Relaxed structures from a DFT study of Sb on Mo's site at the top of the slip by 1/2[1-11] on (110) in Mo (Im-3m)

They can include metastable forms and reference structures, such as a clean host or a free molecule. Learned potentials proposed many of the starting structures, and made any amorphous part.

A guest at one site (Mo119Sb), relaxed in r2SCAN with the slip held:
120
Lattice="7.2765 -5.1453 0 1.8191 10.2905 0 0.4548 -1.2863 22.4573" pbc="T T T"
Mo 5.457 -3.859 1.023
Mo 1.819 -1.285 1.023
Mo 4.549 -1.287 1.025
Mo 7.277 -1.286 1.022
Mo 0.909 1.287 1.024
Mo 3.638 1.286 1.023
Mo 6.367 1.286 1.026
Mo 2.728 3.859 1.023
Mo 5.457 3.859 1.019
Mo 8.187 3.859 1.023
Mo 1.819 6.432 1.017
Mo 4.548 6.431 1.027
Mo 7.278 -5.146 3.248
Mo 3.639 -2.57 3.249
Mo 5.457 -0.001 3.248
Mo 1.818 2.574 3.248
Mo 7.275 2.571 3.242
Mo 3.639 5.148 3.244
Mo 6.365 -2.573 3.251
Mo 2.731 -0.001 3.252
Mo 8.186 -0.002 3.252
Mo 4.545 2.573 3.25
Mo 6.37 5.144 3.251
Mo 2.728 7.719 3.253
Mo 5.457 -3.86 5.473
Mo 1.826 -1.29 5.473
Mo 4.548 -1.286 5.497
Mo 7.27 -1.284 5.474
Mo 0.91 1.286 5.47
Mo 3.639 1.287 5.473
Mo 6.364 1.29 5.474
Mo 2.728 3.86 5.471
Mo 5.457 3.859 5.477
Mo 8.186 3.859 5.472
Mo 1.819 6.431 5.473
Mo 4.551 6.429 5.475
Mo 7.271 -5.179 7.667
Mo 3.648 -2.585 7.692
Mo 6.367 -2.576 7.713
Mo 2.731 0.005 7.712
Mo 5.449 0.01 7.692
Mo 8.173 0.014 7.691
Mo 1.824 2.604 7.667
Mo 4.552 2.576 7.697
Mo 7.279 2.57 7.697
Mo 3.633 5.148 7.697
Mo 6.362 5.143 7.696
Mo 2.741 7.705 7.692
Mo 1.852 -1.403 9.916
Mo 4.548 -1.288 9.917
Mo 7.246 -1.169 9.917
Sb 0.912 1.287 9.945
Mo 3.689 1.288 9.949
Mo 6.38 1.314 9.915
Mo 8.19 3.827 9.923
Mo 2.722 3.89 9.923
Mo 5.456 3.862 9.923
Mo 1.819 6.431 9.946
Mo 4.533 6.407 9.917
Mo 5.409 -3.865 9.955
Mo 6.818 -3.809 12.369
Mo 3.183 -1.284 12.359
Mo 5.91 -1.283 12.358
Mo 2.272 1.242 12.369
Mo 5.002 1.299 12.365
Mo 7.717 1.269 12.358
Mo 1.388 3.896 12.387
Mo 4.097 3.851 12.357
Mo 6.822 3.86 12.359
Mo 3.2 6.445 12.358
Mo 5.915 6.417 12.365
Mo 2.25 8.967 12.384
Mo 5.004 -2.574 14.58
Mo 7.728 -2.572 14.583
Mo 1.366 0.001 14.585
Mo 4.091 0.001 14.578
Mo 6.819 0.002 14.588
Mo 3.182 2.572 14.578
Mo 5.916 2.575 14.582
Mo 8.644 2.572 14.577
Mo 2.273 5.145 14.576
Mo 4.999 5.142 14.583
Mo 7.733 5.145 14.575
Mo 4.096 7.717 14.585
Mo 6.822 -3.858 16.8
Mo 3.186 -1.285 16.803
Mo 5.907 -1.288 16.801
Mo 2.273 1.287 16.798
Mo 5 1.289 16.803
Mo 7.731 1.283 16.802
Mo 1.367 3.858 16.8
Mo 4.094 3.861 16.803
Mo 6.824 3.856 16.803
Mo 3.183 6.434 16.803
Mo 5.914 6.428 16.801
Mo 2.272 9.005 16.799
Mo 5.003 -2.573 19.03
Mo 7.73 -2.573 19.027
Mo 1.365 -0.001 19.03
Mo 4.093 0 19.028
Mo 6.823 0 19.027
Mo 3.184 2.574 19.031
Mo 5.912 2.573 19.027
Mo 8.641 2.572 19.03
Mo 2.274 5.146 19.029
Mo 5.004 5.146 19.029
Mo 7.73 5.145 19.028
Mo 4.092 7.718 19.025
Mo 6.823 -3.858 21.254
Mo 3.183 -1.288 21.255
Mo 5.911 -1.286 21.253
Mo 2.273 1.286 21.253
Mo 5.004 1.286 21.255
Mo 7.73 1.288 21.252
Mo 1.363 3.859 21.255
Mo 4.092 3.858 21.252
Mo 6.821 3.859 21.255
Mo 3.186 6.431 21.255
Mo 5.911 6.432 21.253
Mo 2.274 9.005 21.252

A guest at one site (Mo119Sb), relaxed in r2SCAN with the slip held:
120
Lattice="7.2765 -5.1453 0 1.8191 10.2905 0 0.4548 -1.2863 22.4573" pbc="T T T"
Mo 5.455 -3.858 1.022
Mo 1.822 -1.287 1.021
Mo 4.547 -1.29 1.019
Mo 7.279 -1.289 1.022
Mo 0.91 1.287 1.021
Mo 3.635 1.287 1.022
Mo 6.365 1.283 1.015
Mo 2.731 3.862 1.013
Mo 5.461 3.857 1.021
Mo 8.186 3.859 1.021
Mo 1.817 6.435 1.024
Mo 4.548 6.434 1.019
Mo 7.277 -5.146 3.234
Mo 6.362 -2.57 3.242
Mo 2.733 -0.003 3.239
Mo 5.46 0.002 3.246
Mo 8.185 -0.001 3.247
Mo 1.82 2.573 3.248
Mo 4.547 2.573 3.247
Mo 7.276 2.574 3.247
Mo 3.638 5.144 3.245
Mo 6.362 5.148 3.24
Mo 2.733 7.715 3.242
Mo 3.638 -2.572 3.265
Mo 0.931 1.312 5.423
Mo 8.166 3.833 5.426
Mo 5.46 -3.859 5.483
Mo 1.817 -1.286 5.484
Mo 4.548 -1.285 5.471
Mo 7.271 -1.273 5.472
Mo 3.652 1.284 5.472
Mo 6.361 1.279 5.474
Mo 2.734 3.866 5.473
Mo 5.443 3.862 5.472
Mo 1.824 6.418 5.471
Mo 4.546 6.431 5.472
Sb 7.278 -5.145 7.728
Mo 3.638 -2.574 7.706
Mo 6.341 -2.51 7.705
Mo 2.79 0.001 7.705
Mo 5.468 0.013 7.704
Mo 8.186 0 7.703
Mo 1.816 2.581 7.697
Mo 4.547 2.573 7.7
Mo 7.28 2.565 7.696
Mo 3.627 5.132 7.706
Mo 6.308 5.144 7.703
Mo 2.753 7.655 7.705
Mo 5.443 -3.886 9.922
Mo 1.831 -1.264 9.922
Mo 4.544 -1.302 9.949
Mo 7.266 -1.27 9.927
Mo 3.656 1.28 9.925
Mo 6.354 1.292 9.927
Mo 2.744 3.857 9.931
Mo 5.439 3.859 9.927
Mo 1.827 6.415 9.927
Mo 4.552 6.444 9.949
Mo 0.922 1.353 10
Mo 8.177 3.803 10.004
Mo 1.36 3.851 12.348
Mo 6.823 -3.868 12.377
Mo 3.16 -1.296 12.353
Mo 5.914 -1.273 12.362
Mo 2.276 1.294 12.374
Mo 4.997 1.275 12.353
Mo 7.735 1.29 12.35
Mo 6.82 3.848 12.372
Mo 4.101 3.871 12.358
Mo 3.182 6.421 12.36
Mo 5.938 6.448 12.355
Mo 2.269 9.01 12.384
Mo 5 -2.571 14.579
Mo 7.73 -2.572 14.58
Mo 1.368 -0.003 14.583
Mo 4.095 0 14.583
Mo 6.824 0.001 14.577
Mo 3.184 2.572 14.578
Mo 5.912 2.573 14.58
Mo 8.644 2.572 14.58
Mo 2.271 5.144 14.578
Mo 4.999 5.145 14.581
Mo 7.727 5.151 14.586
Mo 4.096 7.715 14.582
Mo 6.82 -3.86 16.799
Mo 3.183 -1.286 16.798
Mo 5.913 -1.286 16.801
Mo 2.274 1.289 16.801
Mo 5.002 1.286 16.798
Mo 7.731 1.286 16.8
Mo 1.365 3.858 16.798
Mo 4.095 3.859 16.8
Mo 6.821 3.856 16.797
Mo 3.183 6.431 16.798
Mo 5.912 6.434 16.801
Mo 2.275 9.005 16.801
Mo 5.002 -2.572 19.025
Mo 7.731 -2.57 19.029
Mo 1.364 -0.002 19.026
Mo 4.095 0.001 19.027
Mo 6.823 0.001 19.023
Mo 3.182 2.571 19.025
Mo 5.912 2.574 19.029
Mo 8.639 2.572 19.026
Mo 2.275 5.144 19.028
Mo 5.002 5.144 19.024
Mo 7.732 5.147 19.027
Mo 4.093 7.718 19.028
Mo 5.003 1.285 21.245
Mo 1.363 3.858 21.244
Mo 3.183 6.431 21.25
Mo 6.821 -3.86 21.251
Mo 3.183 -1.287 21.252
Mo 5.913 -1.286 21.255
Mo 2.274 1.287 21.25
Mo 7.732 1.287 21.25
Mo 4.093 3.86 21.255
Mo 6.821 3.859 21.251
Mo 5.913 6.433 21.253
Mo 2.274 9.006 21.252

A guest at one site (Mo119Sb), relaxed in r2SCAN with the slip held:
120
Lattice="7.2765 -5.1453 0 1.8191 10.2905 0 0.4548 -1.2863 22.4573" pbc="T T T"
Mo 5.452 -3.857 1.011
Mo 1.824 -1.289 1.013
Mo 4.547 -1.286 1.037
Mo 7.271 -1.284 1.013
Mo 0.911 1.286 1.005
Mo 3.644 1.284 1.011
Mo 6.369 1.288 1.019
Mo 2.729 3.858 1.018
Mo 5.457 3.859 1.018
Mo 8.186 3.859 1.019
Mo 1.818 6.432 1.019
Mo 4.547 6.43 1.02
Mo 7.253 -5.175 3.194
Mo 3.636 -2.573 3.24
Mo 5.46 0.001 3.24
Mo 8.182 0.013 3.247
Mo 1.841 2.602 3.195
Mo 4.562 2.572 3.245
Mo 7.269 2.566 3.248
Mo 6.352 5.146 3.245
Mo 3.645 5.153 3.248
Mo 2.734 7.705 3.247
Mo 6.373 -2.576 3.251
Mo 2.725 0.001 3.251
Mo 5.391 -3.857 5.481
Mo 1.842 -1.343 5.483
Mo 4.548 -1.287 5.485
Mo 7.253 -1.228 5.485
Sb 0.909 1.287 5.484
Mo 3.704 1.284 5.48
Mo 6.377 1.299 5.481
Mo 2.732 3.861 5.483
Mo 5.456 3.859 5.485
Mo 8.183 3.855 5.484
Mo 1.819 6.432 5.48
Mo 4.538 6.419 5.481
Mo 3.633 -2.572 7.716
Mo 6.375 -2.583 7.709
Mo 2.723 0.01 7.709
Mo 5.462 0 7.716
Mo 8.179 0.012 7.711
Mo 4.566 2.57 7.714
Mo 7.273 2.566 7.709
Mo 6.348 5.149 7.713
Mo 3.641 5.152 7.71
Mo 2.735 7.705 7.711
Mo 7.253 -5.169 7.771
Mo 1.842 2.597 7.772
Mo 1.824 -1.284 9.939
Mo 4.549 -1.289 9.899
Mo 7.272 -1.287 9.941
Mo 6.369 1.282 9.934
Mo 2.733 3.86 9.923
Mo 5.456 3.862 9.924
Mo 8.18 3.861 9.92
Mo 1.818 6.434 9.93
Mo 4.545 6.436 9.934
Mo 5.445 -3.848 9.952
Mo 0.911 1.283 9.964
Mo 3.653 1.272 9.951
Mo 2.279 9.003 12.35
Mo 6.818 -3.859 12.372
Mo 3.191 -1.282 12.358
Mo 5.9 -1.29 12.355
Mo 2.276 1.292 12.367
Mo 5.006 1.296 12.371
Mo 7.731 1.281 12.359
Mo 1.361 3.862 12.351
Mo 4.094 3.852 12.352
Mo 6.826 3.862 12.352
Mo 3.184 6.432 12.359
Mo 5.909 6.421 12.369
Mo 5.002 -2.571 14.579
Mo 7.731 -2.573 14.575
Mo 1.365 0 14.579
Mo 4.092 -0.001 14.576
Mo 6.823 -0.003 14.578
Mo 3.182 2.576 14.581
Mo 5.913 2.572 14.577
Mo 8.639 2.573 14.577
Mo 2.275 5.144 14.575
Mo 5.003 5.146 14.579
Mo 7.733 5.143 14.577
Mo 4.092 7.72 14.574
Mo 6.822 -3.859 16.797
Mo 3.183 -1.287 16.797
Mo 5.912 -1.286 16.795
Mo 2.273 1.286 16.796
Mo 5.005 1.287 16.798
Mo 7.733 1.287 16.793
Mo 1.363 3.86 16.799
Mo 4.092 3.857 16.794
Mo 6.821 3.859 16.799
Mo 3.185 6.431 16.798
Mo 5.911 6.431 16.794
Mo 2.274 9.004 16.795
Mo 5.003 -2.573 19.026
Mo 7.732 -2.572 19.023
Mo 1.364 0 19.025
Mo 4.093 -0.001 19.024
Mo 6.822 0 19.027
Mo 3.184 2.572 19.024
Mo 5.912 2.573 19.017
Mo 8.641 2.573 19.024
Mo 2.274 5.146 19.016
Mo 5.002 5.146 19.028
Mo 7.731 5.145 19.023
Mo 4.092 7.718 19.023
Mo 3.186 -1.287 21.25
Mo 5.911 -1.29 21.247
Mo 2.274 1.287 21.249
Mo 7.729 1.283 21.241
Mo 4.094 3.862 21.242
Mo 5.913 6.435 21.246
Mo 2.273 9.003 21.249
Mo 6.821 -3.858 21.251
Mo 5 1.286 21.251
Mo 1.366 3.857 21.251
Mo 6.825 3.859 21.251
Mo 3.183 6.434 21.252

A guest at one site (Mo119Sb), relaxed in r2SCAN with the slip held:
120
Lattice="7.2765 -5.1453 0 1.8191 10.2905 0 0.4548 -1.2863 22.4573" pbc="T T T"
Mo 5.462 -3.863 1.024
Mo 1.815 -1.284 1.024
Mo 4.549 -1.285 1.013
Mo 7.271 -1.274 1.019
Mo 0.931 1.317 0.967
Mo 3.651 1.286 1.017
Mo 6.36 1.279 1.019
Mo 8.166 3.829 0.968
Mo 2.735 3.867 1.019
Mo 5.444 3.859 1.017
Mo 1.824 6.418 1.018
Mo 4.546 6.432 1.013
Mo 6.302 5.148 3.25
Sb 7.276 -5.146 3.258
Mo 3.638 -2.573 3.254
Mo 6.345 -2.514 3.254
Mo 2.793 -0.002 3.251
Mo 5.466 0.013 3.254
Mo 8.186 0 3.252
Mo 1.823 2.577 3.254
Mo 4.548 2.573 3.254
Mo 7.273 2.569 3.254
Mo 3.629 5.132 3.255
Mo 2.752 7.659 3.254
Mo 5.462 -3.86 5.487
Mo 1.814 -1.284 5.486
Mo 4.551 -1.286 5.495
Mo 7.271 -1.273 5.49
Mo 0.934 1.317 5.541
Mo 3.651 1.286 5.491
Mo 6.361 1.277 5.489
Mo 8.162 3.829 5.54
Mo 2.734 3.868 5.489
Mo 5.444 3.859 5.492
Mo 1.824 6.419 5.489
Mo 4.545 6.431 5.495
Mo 7.277 -5.145 7.726
Mo 3.639 -2.573 7.693
Mo 6.365 -2.57 7.719
Mo 2.736 -0.003 7.72
Mo 5.456 0.001 7.711
Mo 8.186 0 7.712
Mo 1.82 2.575 7.712
Mo 4.548 2.573 7.713
Mo 7.275 2.57 7.712
Mo 3.638 5.144 7.71
Mo 6.361 5.148 7.719
Mo 2.732 7.714 7.718
Mo 5.455 -3.856 9.927
Mo 1.822 -1.292 9.925
Mo 4.55 -1.292 9.934
Mo 7.277 -1.285 9.925
Mo 0.907 1.29 9.928
Mo 3.631 1.29 9.927
Mo 6.364 1.289 9.944
Mo 2.731 3.862 9.942
Mo 5.464 3.855 9.925
Mo 8.189 3.854 9.928
Mo 1.818 6.432 9.926
Mo 4.547 6.435 9.934
Mo 6.824 -3.861 12.354
Mo 3.18 -1.288 12.353
Mo 5.914 -1.283 12.356
Mo 2.28 1.284 12.358
Mo 5.006 1.278 12.36
Mo 7.734 1.289 12.367
Mo 1.363 3.853 12.361
Mo 4.091 3.864 12.361
Mo 6.816 3.861 12.352
Mo 3.18 6.429 12.353
Mo 5.912 6.436 12.356
Mo 2.271 9.01 12.356
Mo 5.003 -2.572 14.571
Mo 7.732 -2.572 14.577
Mo 1.365 -0.002 14.573
Mo 4.094 0 14.577
Mo 6.823 0 14.573
Mo 3.184 2.571 14.574
Mo 5.91 2.575 14.579
Mo 8.639 2.574 14.572
Mo 2.275 5.145 14.579
Mo 5.003 5.145 14.571
Mo 7.731 5.147 14.575
Mo 4.092 7.717 14.574
Mo 6.821 -3.86 16.793
Mo 3.183 -1.287 16.793
Mo 5.913 -1.286 16.798
Mo 2.274 1.287 16.794
Mo 5.003 1.284 16.787
Mo 7.732 1.288 16.795
Mo 1.365 3.857 16.787
Mo 4.093 3.86 16.799
Mo 6.821 3.859 16.792
Mo 3.183 6.431 16.792
Mo 5.912 6.433 16.795
Mo 2.274 9.005 16.795
Mo 5.001 -2.576 19.019
Mo 7.733 -2.575 19.024
Mo 1.365 0 19.022
Mo 4.09 0.001 19.024
Mo 6.819 -0.003 19.015
Mo 3.185 2.575 19.015
Mo 5.915 2.573 19.025
Mo 8.64 2.572 19.022
Mo 2.273 5.149 19.025
Mo 5.003 5.148 19.019
Mo 7.73 5.146 19.023
Mo 4.096 7.717 19.023
Mo 6.817 -3.855 21.242
Mo 3.188 -1.289 21.24
Mo 5.914 -1.285 21.249
Mo 2.275 1.287 21.247
Mo 5.002 1.286 21.247
Mo 7.731 1.286 21.247
Mo 1.365 3.859 21.248
Mo 4.091 3.858 21.248
Mo 6.817 3.862 21.24
Mo 3.187 6.428 21.241
Mo 2.274 9.004 21.233
Mo 5.912 6.431 21.266

A guest at one site (Mo119Sb), relaxed in r2SCAN with the slip held:
120
Lattice="7.2765 -5.1453 0 1.8191 10.2905 0 0.4548 -1.2863 22.4573" pbc="T T T"
Mo 5.393 -3.858 1.025
Mo 1.841 -1.346 1.025
Mo 4.548 -1.287 1.026
Mo 7.253 -1.225 1.027
Sb 0.91 1.288 1.023
Mo 3.703 1.285 1.024
Mo 6.375 1.299 1.025
Mo 2.732 3.863 1.026
Mo 5.456 3.859 1.026
Mo 8.184 3.853 1.026
Mo 1.819 6.431 1.025
Mo 4.54 6.419 1.026
Mo 7.253 -5.175 3.31
Mo 3.637 -2.574 3.265
Mo 6.372 -2.574 3.255
Mo 2.723 0.002 3.254
Mo 5.458 0.001 3.265
Mo 8.181 0.013 3.261
Mo 1.842 2.603 3.309
Mo 4.562 2.572 3.261
Mo 7.271 2.564 3.259
Mo 6.354 5.145 3.261
Mo 3.644 5.153 3.259
Mo 2.735 7.704 3.26
Mo 5.453 -3.856 5.497
Mo 1.822 -1.289 5.495
Mo 4.548 -1.286 5.472
Mo 7.273 -1.282 5.496
Mo 0.909 1.286 5.503
Mo 3.643 1.284 5.496
Mo 6.368 1.289 5.489
Mo 2.728 3.86 5.49
Mo 5.458 3.859 5.49
Mo 8.187 3.858 5.49
Mo 1.819 6.432 5.49
Mo 4.547 6.428 5.488
Mo 7.277 -5.146 7.709
Mo 3.639 -2.569 7.711
Mo 6.365 -2.572 7.709
Mo 2.73 -0.001 7.708
Mo 5.456 -0.002 7.712
Mo 8.187 -0.003 7.707
Mo 1.819 2.574 7.711
Mo 4.543 2.575 7.706
Mo 7.274 2.57 7.719
Mo 3.641 5.148 7.72
Mo 6.372 5.144 7.706
Mo 2.728 7.718 7.707
Mo 5.459 -3.857 9.924
Mo 1.82 -1.287 9.928
Mo 4.547 -1.288 9.923
Mo 7.277 -1.279 9.928
Mo 0.908 1.283 9.926
Mo 3.639 1.287 9.929
Mo 6.364 1.29 9.919
Mo 2.725 3.854 9.931
Mo 5.459 3.862 9.941
Mo 8.186 3.857 9.93
Mo 1.819 6.435 9.94
Mo 4.55 6.424 9.921
Mo 5.91 6.429 12.347
Mo 6.822 -3.859 12.353
Mo 3.184 -1.285 12.354
Mo 5.912 -1.29 12.35
Mo 2.273 1.29 12.354
Mo 5.005 1.287 12.353
Mo 7.733 1.282 12.354
Mo 1.363 3.859 12.362
Mo 4.091 3.859 12.355
Mo 6.823 3.859 12.364
Mo 3.184 6.435 12.362
Mo 2.273 9.006 12.354
Mo 5.003 -2.573 14.573
Mo 7.731 -2.572 14.572
Mo 1.363 0 14.573
Mo 4.093 0 14.57
Mo 6.821 0.001 14.575
Mo 3.183 2.572 14.572
Mo 5.912 2.572 14.566
Mo 8.642 2.572 14.575
Mo 2.275 5.146 14.566
Mo 5.003 5.146 14.577
Mo 7.731 5.145 14.571
Mo 4.094 7.718 14.57
Mo 6.819 -3.858 16.793
Mo 3.186 -1.287 16.793
Mo 5.91 -1.288 16.79
Mo 2.274 1.286 16.791
Mo 5 1.287 16.794
Mo 7.73 1.283 16.784
Mo 1.364 3.856 16.794
Mo 4.094 3.862 16.785
Mo 6.824 3.858 16.794
Mo 3.184 6.434 16.795
Mo 5.914 6.434 16.789
Mo 2.274 9.004 16.792
Mo 5.003 -2.573 19.037
Mo 7.727 -2.568 19.014
Mo 1.365 0 19.007
Mo 4.098 -0.003 19.012
Mo 6.824 0.003 19.021
Mo 3.182 2.573 19.018
Mo 5.912 2.573 19.019
Mo 8.642 2.573 19.019
Mo 2.273 5.145 19.021
Mo 5.002 5.143 19.022
Mo 7.726 5.149 19.013
Mo 4.096 7.713 19.014
Mo 3.181 -1.285 21.25
Mo 5.913 -1.285 21.242
Mo 2.295 1.318 21.196
Mo 5.015 1.287 21.246
Mo 7.724 1.279 21.249
Mo 1.36 3.872 21.247
Mo 4.099 3.867 21.248
Mo 6.809 3.859 21.246
Mo 3.189 6.419 21.246
Mo 5.91 6.43 21.242
Mo 2.251 8.972 21.196
Mo 6.826 -3.861 21.252
